Relaxed point defects in InAl3Zn2Se8 (P-4)

Each is one defect in a periodic cell, named by the atoms that it adds and removes. Nearby atoms may have rearranged, and its site needn't be the most stable one. Unless it was free, the lattice is the bulk crystal's, which may come from another functional.

In in place of one Se atom (Al12In5Se31Zn8, charge +3), loosely relaxed in r2SCAN+rVV10:
56
Lattice="11.0937 0 0 0 11.0937 0 0 0 11.1402" pbc="T T T"
In 11.011 5.605 0.038
In 5.688 10.956 0.031
In 2.249 2.207 0.345
Se 7.13 1.464 1.417
Se 9.453 4.066 1.424
Se 1.54 7.022 1.434
Se 7.053 7.046 1.413
Se 3.986 9.55 1.411
Se 4.005 4.023 1.467
Se 9.686 9.733 1.451
Al 8.336 0.003 2.895
Zn 5.658 2.729 2.861
Al 2.715 5.556 2.886
Al 8.247 5.585 2.882
Zn 0.005 8.311 2.862
Zn 5.556 8.258 2.904
Zn 10.659 3.154 3.242
Al 3.105 10.742 3.203
Se 4.204 1.367 4.299
Se 1.362 4.235 4.338
Se 6.843 4.264 4.327
Se 4.166 6.801 4.307
Se 9.724 6.851 4.272
Se 6.893 9.789 4.296
Se 9.724 1.291 4.386
Se 1.32 9.79 4.375
Al 2.729 2.74 5.636
Al 8.245 2.766 5.609
Al 2.739 8.237 5.614
Al 8.306 8.302 5.571
Se 9.759 4.18 6.821
Se 6.84 6.862 6.818
Se 4.24 9.686 6.792
Se 9.792 9.719 6.821
Se 1.275 1.314 6.862
Se 6.798 1.326 6.858
Se 4.224 4.167 6.852
Se 1.248 6.86 6.878
Al 11.001 2.721 8.236
Zn 2.845 5.616 8.246
Al 5.544 8.284 8.244
Zn 2.718 10.959 8.21
Al 5.556 2.798 8.274
Zn 8.319 5.55 8.274
Al 11.049 8.312 8.3
Zn 8.331 11.073 8.259
Se 1.405 4.056 9.646
Se 7.091 9.466 9.647
Se 4.115 1.377 9.678
Se 9.552 1.562 9.73
Se 7.054 3.961 9.705
Se 4.019 7.139 9.736
Se 9.538 7.113 9.735
Se 1.495 9.508 9.721
In 5.561 5.558 11.044
In 0.113 0.117 11.111

In in place of one Se atom (Al12In5Se31Zn8, charge -1), loosely relaxed in r2SCAN+rVV10:
56
Lattice="11.0937 0 0 0 11.0937 0 0 0 11.1402" pbc="T T T"
In 5.501 5.484 0.004
In 11.042 5.534 0.002
Se 9.397 4.145 1.415
Se 7.043 7.034 1.406
Se 9.681 9.75 1.368
Se 7.055 1.469 1.457
In 1.73 1.803 1.536
Se 3.935 3.984 1.517
Se 1.529 6.978 1.461
Se 4.088 9.512 1.463
Al 8.399 0.016 2.835
Zn 11.055 3.022 2.833
Zn 0.022 8.418 2.815
Al 3.025 0.031 2.89
Al 8.262 5.604 2.865
Zn 5.6 8.299 2.89
Zn 5.552 2.718 2.95
Al 2.724 5.531 2.951
Se 9.734 6.899 4.235
Se 9.748 1.401 4.259
Se 6.871 4.289 4.324
Se 4.212 6.833 4.307
Se 1.439 9.828 4.27
Se 6.943 9.818 4.284
Se 4.325 1.292 4.506
Se 1.336 4.358 4.488
Al 8.304 2.789 5.549
Al 2.773 8.308 5.544
Al 8.32 8.32 5.541
Al 2.772 2.773 5.584
Se 6.858 1.365 6.831
Se 9.776 4.211 6.808
Se 1.302 6.874 6.795
Se 6.857 6.895 6.823
Se 4.262 9.687 6.829
Se 9.808 9.714 6.773
Se 1.305 1.357 6.855
Se 4.244 4.163 6.886
Al 11.079 8.281 8.219
Zn 8.327 11.053 8.205
Al 5.532 2.723 8.293
Al 11.015 2.746 8.254
Zn 2.763 5.549 8.269
Zn 8.318 5.536 8.273
Al 5.533 8.274 8.278
Zn 2.747 11.014 8.262
Se 9.506 1.526 9.615
Se 1.469 9.447 9.609
Se 7.051 9.512 9.648
Se 4.035 1.48 9.724
Se 1.441 3.991 9.676
Se 7.019 3.98 9.695
Se 4.027 7.077 9.735
Se 9.577 7.101 9.686
In 0.255 0.23 11.004
In 5.571 11.019 11.139

In in place of one Se atom (Al12In5Se31Zn8, charge -3), relaxed in r2SCAN+rVV10:
56
Lattice="11.0937 0 0 0 11.0937 0 0 0 11.1402" pbc="T T T"
In 5.644 5.525 0.004
In 0.688 0.049 0.278
Se 9.343 4.143 1.249
Se 1.516 7.222 1.272
Se 7.106 7.153 1.416
Se 9.558 9.732 1.387
Se 7.023 1.499 1.48
Se 4.023 4.186 1.46
Se 3.91 9.81 1.516
Se 1.512 2.103 2.123
Al 8.291 5.596 2.815
Al 2.654 5.694 2.822
Zn 11.032 8.404 2.772
Zn 5.521 8.451 2.794
Al 8.257 11.036 2.843
Zn 5.447 2.8 2.908
Al 2.71 0.274 3.004
Zn 10.557 3.063 3.116
Se 4.266 6.918 4.173
Se 9.604 1.191 4.34
Se 6.928 4.255 4.299
Se 9.709 6.884 4.252
Se 1.361 9.794 4.301
Se 6.819 9.83 4.337
In 1.1 4.416 4.418
Se 4.302 1.308 4.476
Al 2.817 8.283 5.464
Al 8.256 8.321 5.506
Al 8.292 2.724 5.581
Al 2.738 2.823 5.621
Se 1.37 6.709 6.611
Se 6.854 6.865 6.815
Se 4.269 9.668 6.793
Se 9.768 9.663 6.764
Se 1.357 1.28 6.917
Se 6.893 1.319 6.934
Se 9.806 4.084 6.855
Se 4.341 4.16 6.913
Al 0.015 8.153 8.059
Zn 8.316 5.44 8.235
Al 5.556 8.284 8.25
Al 0.003 2.65 8.332
Al 5.542 2.717 8.335
Zn 2.832 5.533 8.257
Zn 2.736 10.922 8.278
Zn 8.47 11.091 8.344
Se 1.464 9.273 9.45
Se 9.587 7.044 9.569
Se 3.996 1.485 9.703
Se 7.084 3.923 9.691
Se 1.484 4.023 9.672
Se 4.106 7.081 9.715
Se 7.028 9.543 9.668
Se 9.783 1.388 9.813
In 5.538 0 11.131
In 11.09 5.588 11.122

In in place of one Se atom (Al12In5Se31Zn8, charge +2, atomic moments summing to 0.5 μB), loosely relaxed in r2SCAN+rVV10:
56
Lattice="11.0937 0 0 0 11.0937 0 0 0 11.1402" pbc="T T T"
In 11.062 5.565 0.005
In 5.69 10.935 0.021
In 2.346 1.86 0.736
Se 7.088 1.477 1.443
Se 9.464 4.065 1.411
Se 1.524 7.028 1.442
Se 7.058 7.052 1.425
Se 4.031 9.533 1.424
Se 9.639 9.733 1.421
Se 4.019 4.052 1.49
Al 8.32 0.002 2.88
Zn 5.614 2.744 2.926
Al 2.727 5.574 2.883
Al 8.271 5.588 2.871
Zn 5.555 8.281 2.919
Zn 0.004 8.379 2.852
Al 3.006 11.06 2.922
Zn 10.671 3.129 3.214
Se 1.399 4.18 4.301
Se 6.878 4.282 4.337
Se 4.161 6.819 4.319
Se 9.743 6.867 4.254
Se 6.901 9.791 4.315
Se 1.379 9.881 4.255
Se 4.285 1.306 4.396
Se 9.704 1.298 4.381
Al 2.737 8.323 5.548
Al 2.773 2.706 5.631
Al 8.254 2.782 5.632
Al 8.315 8.295 5.561
Se 9.786 4.199 6.821
Se 1.277 6.893 6.834
Se 6.842 6.861 6.812
Se 4.243 9.702 6.805
Se 9.816 9.705 6.787
Se 1.28 1.32 6.87
Se 6.788 1.344 6.872
Se 4.215 4.164 6.873
Al 5.525 8.27 8.239
Zn 2.708 10.95 8.234
Zn 8.326 11.03 8.206
Al 11.021 2.734 8.261
Al 5.522 2.787 8.31
Zn 8.318 5.546 8.269
Zn 2.771 5.556 8.271
Al 11.055 8.297 8.278
Se 9.474 1.567 9.649
Se 7.089 9.451 9.626
Se 4.076 1.369 9.731
Se 1.461 3.94 9.736
Se 7.03 3.979 9.709
Se 3.993 7.118 9.714
Se 9.56 7.087 9.727
Se 1.444 9.511 9.716
In 0.036 0.175 11.064
In 5.548 5.578 11.063

In in place of one Zn atom (Al12In5Se32Zn7, charge +1), loosely relaxed in r2SCAN+rVV10:
56
Lattice="11.0937 0 0 0 11.0937 0 0 0 11.1402" pbc="T T T"
Se 1.614 1.404 1.346
Se 7.09 1.486 1.443
Se 3.994 4.065 1.446
Se 9.482 4.14 1.37
Se 1.54 7.034 1.446
Se 7.08 7.046 1.423
Se 4.014 9.595 1.424
Se 9.545 9.611 1.453
In 0.012 2.766 2.841
Zn 5.547 2.778 2.859
Al 2.812 5.583 2.859
Al 8.277 5.598 2.893
Zn 0 8.322 2.862
Zn 5.55 8.321 2.855
Al 2.805 11.041 2.883
Al 8.265 11.06 2.86
Se 4.18 1.313 4.286
Se 6.884 4.257 4.31
Se 4.201 6.867 4.306
Se 9.734 6.856 4.3
Se 1.339 9.804 4.311
Se 6.866 9.795 4.324
Se 9.677 1.248 4.365
Se 1.382 4.326 4.381
Al 2.801 2.761 5.602
Al 8.273 2.8 5.608
Al 2.774 8.33 5.568
Al 8.307 8.321 5.568
Se 6.833 1.346 6.843
Se 1.301 1.356 6.827
Se 4.26 4.191 6.839
Se 9.797 4.185 6.825
Se 1.31 6.897 6.82
Se 6.855 6.895 6.839
Se 4.248 9.74 6.831
Se 9.789 9.734 6.82
Al 11.086 8.309 8.243
Zn 2.782 0.002 8.268
Zn 8.326 0.002 8.271
Al 5.538 2.766 8.285
Al 11.085 2.763 8.269
Zn 8.326 5.545 8.273
Zn 2.78 5.551 8.27
Al 5.538 8.31 8.267
Se 4.043 1.553 9.721
Se 9.585 1.566 9.721
Se 1.5 3.982 9.684
Se 7.043 3.991 9.691
Se 4.036 7.105 9.713
Se 9.581 7.126 9.699
Se 1.508 9.512 9.661
Se 7.052 9.533 9.675
In 5.543 5.541 11.118
In 0.038 5.592 11.067
In 11.062 11.023 11.062
In 5.564 11.079 11.113

In in place of one Zn atom (Al12In5Se32Zn7, charge -1), relaxed in r2SCAN+rVV10:
56
Lattice="11.0937 0 0 0 11.0937 0 0 0 11.1402" pbc="T T T"
In 5.418 0.014 0.048
In 0.022 0.279 0.248
Se 2.33 1.34 1.239
Se 9.351 4.292 1.297
Se 4.094 4.128 1.447
Se 7.082 1.418 1.477
Se 1.535 7.025 1.464
Se 7.107 7.125 1.461
Se 4.092 9.402 1.487
Se 9.577 9.582 1.481
In 10.915 2.295 2.275
Zn 5.554 2.746 2.876
Al 2.73 5.492 2.872
Al 8.298 5.646 2.902
Zn 0.009 8.327 2.898
Al 2.98 10.975 2.898
Al 8.29 11.005 2.926
Zn 5.569 8.218 2.967
Se 1.268 4.076 4.12
Se 6.902 4.272 4.299
Se 4.122 6.788 4.346
Se 1.388 9.817 4.311
Se 9.656 1.196 4.434
Se 4.277 1.275 4.385
Se 9.749 6.863 4.355
Se 6.849 9.755 4.383
Al 2.732 2.752 5.483
Al 8.313 2.803 5.566
Al 2.744 8.309 5.591
Al 8.314 8.317 5.611
Se 1.288 1.383 6.822
Se 6.85 1.393 6.823
Se 4.179 4.195 6.773
Se 9.803 4.226 6.796
Se 9.78 9.749 6.836
Se 1.28 6.931 6.889
Se 6.828 6.918 6.864
Se 4.202 9.723 6.858
Al 5.525 2.81 8.196
Al 11.063 2.789 8.249
Zn 8.319 0.034 8.269
Zn 2.777 5.544 8.278
Zn 8.333 5.555 8.26
Al 5.525 8.343 8.3
Al 11.086 8.394 8.314
Zn 2.708 11.091 8.282
Se 4.067 1.577 9.601
Se 7.007 4.02 9.639
Se 9.58 1.59 9.653
Se 1.456 4.017 9.699
Se 4.028 7.113 9.718
Se 9.552 7.164 9.682
Se 6.988 9.616 9.691
Se 1.378 9.673 9.766
In 5.61 5.614 11.129
In 11.07 5.635 11.091

In in place of one Zn atom (Al12In5Se32Zn7, charge -2, atomic moments summing to 0.6 μB), relaxed in r2SCAN+rVV10:
56
Lattice="11.0937 0 0 0 11.0937 0 0 0 11.1402" pbc="T T T"
In 5.606 5.642 0
In 5.094 0.108 0.155
In 0.087 0.324 0.255
Se 2.68 1.196 1.146
Se 9.348 4.143 1.328
Se 7.189 7.109 1.438
Se 6.992 1.388 1.453
Se 4.084 4.157 1.462
Se 1.472 6.996 1.451
Se 9.524 9.591 1.46
Se 4.123 9.226 1.596
In 0.174 2.374 2.356
Zn 5.535 2.732 2.888
Al 2.761 5.552 2.885
Al 8.32 5.585 2.875
Zn 11.044 8.334 2.863
Al 3.048 10.879 2.944
Al 8.251 11.013 2.889
Zn 5.691 8.169 3.014
Se 1.337 4.223 4.247
Se 9.634 1.235 4.322
Se 6.886 4.281 4.296
Se 9.733 6.852 4.347
Se 1.357 9.8 4.303
Se 4.271 1.28 4.436
Se 4.162 6.788 4.372
Se 6.866 9.771 4.414
Al 2.76 2.79 5.525
Al 8.321 2.796 5.522
Al 2.73 8.286 5.575
Al 8.319 8.318 5.623
Se 1.251 1.406 6.771
Se 6.874 1.403 6.799
Se 9.784 4.234 6.776
Se 4.212 4.258 6.755
Se 4.184 9.707 6.822
Se 1.263 6.912 6.875
Se 6.826 6.944 6.897
Se 9.753 9.749 6.875
Al 5.563 2.855 8.14
Zn 2.685 0.004 8.213
Al 11.018 2.777 8.233
Zn 8.248 0.008 8.321
Zn 2.77 5.541 8.279
Zn 8.33 5.555 8.272
Al 0.003 8.388 8.32
Al 5.498 8.375 8.324
Se 4.043 1.641 9.421
Se 9.54 1.586 9.621
Se 7.006 4.034 9.65
Se 1.425 4.005 9.682
Se 4.003 7.114 9.717
Se 9.549 7.163 9.693
Se 1.407 9.668 9.716
Se 6.823 9.71 9.763
In 11 5.561 11.109

In in place of one Al atom (Al11In5Se32Zn8, charge -2), relaxed in r2SCAN+rVV10:
56
Lattice="11.0937 0 0 0 11.0937 0 0 0 11.1402" pbc="T T T"
In 10.924 5.691 0.239
In 5.387 0.139 0.27
Se 1.566 1.407 1.444
Se 7.359 1.601 1.431
Se 1.735 7.175 1.429
Se 3.87 9.309 1.444
Se 9.394 3.841 1.458
Se 4.058 4.062 1.459
Se 7.123 6.975 1.459
Se 9.594 9.594 1.474
Zn 5.688 2.743 2.795
Zn 11.062 2.711 2.825
Al 2.821 5.61 2.834
Al 2.82 10.948 2.806
Al 8.389 0.039 2.877
Al 8.342 5.45 2.866
Zn 0.091 8.298 2.861
Zn 5.542 8.256 2.863
Se 4.325 1.176 4.128
Se 1.266 4.337 4.155
Se 6.913 9.793 4.247
Se 9.748 6.836 4.259
Se 9.792 1.268 4.388
Se 6.887 4.249 4.367
Se 4.225 6.803 4.377
Se 1.36 9.81 4.363
In 2.803 2.75 5.514
Al 8.323 8.317 5.514
Al 8.332 2.759 5.573
Al 2.783 8.303 5.574
Se 6.843 1.37 6.828
Se 9.796 4.174 6.83
Se 1.306 6.897 6.83
Se 6.827 6.949 6.789
Se 4.241 9.727 6.825
Se 9.767 9.746 6.781
Se 1.189 1.291 6.901
Se 4.324 4.323 6.88
Zn 8.328 5.606 8.209
Al 11.039 8.307 8.226
Zn 2.783 0.014 8.268
Al 5.523 2.785 8.266
Al 11.086 2.798 8.332
Zn 2.726 5.515 8.328
Al 5.574 8.363 8.293
Zn 8.257 11.03 8.279
Se 3.983 1.627 9.607
Se 7.073 4.013 9.641
Se 9.515 7.174 9.609
Se 1.478 9.513 9.641
Se 9.571 1.511 9.693
Se 1.369 4.092 9.744
Se 4.069 7.096 9.691
Se 6.922 9.64 9.735
In 5.575 5.537 11.102
In 0.003 11.058 11.102
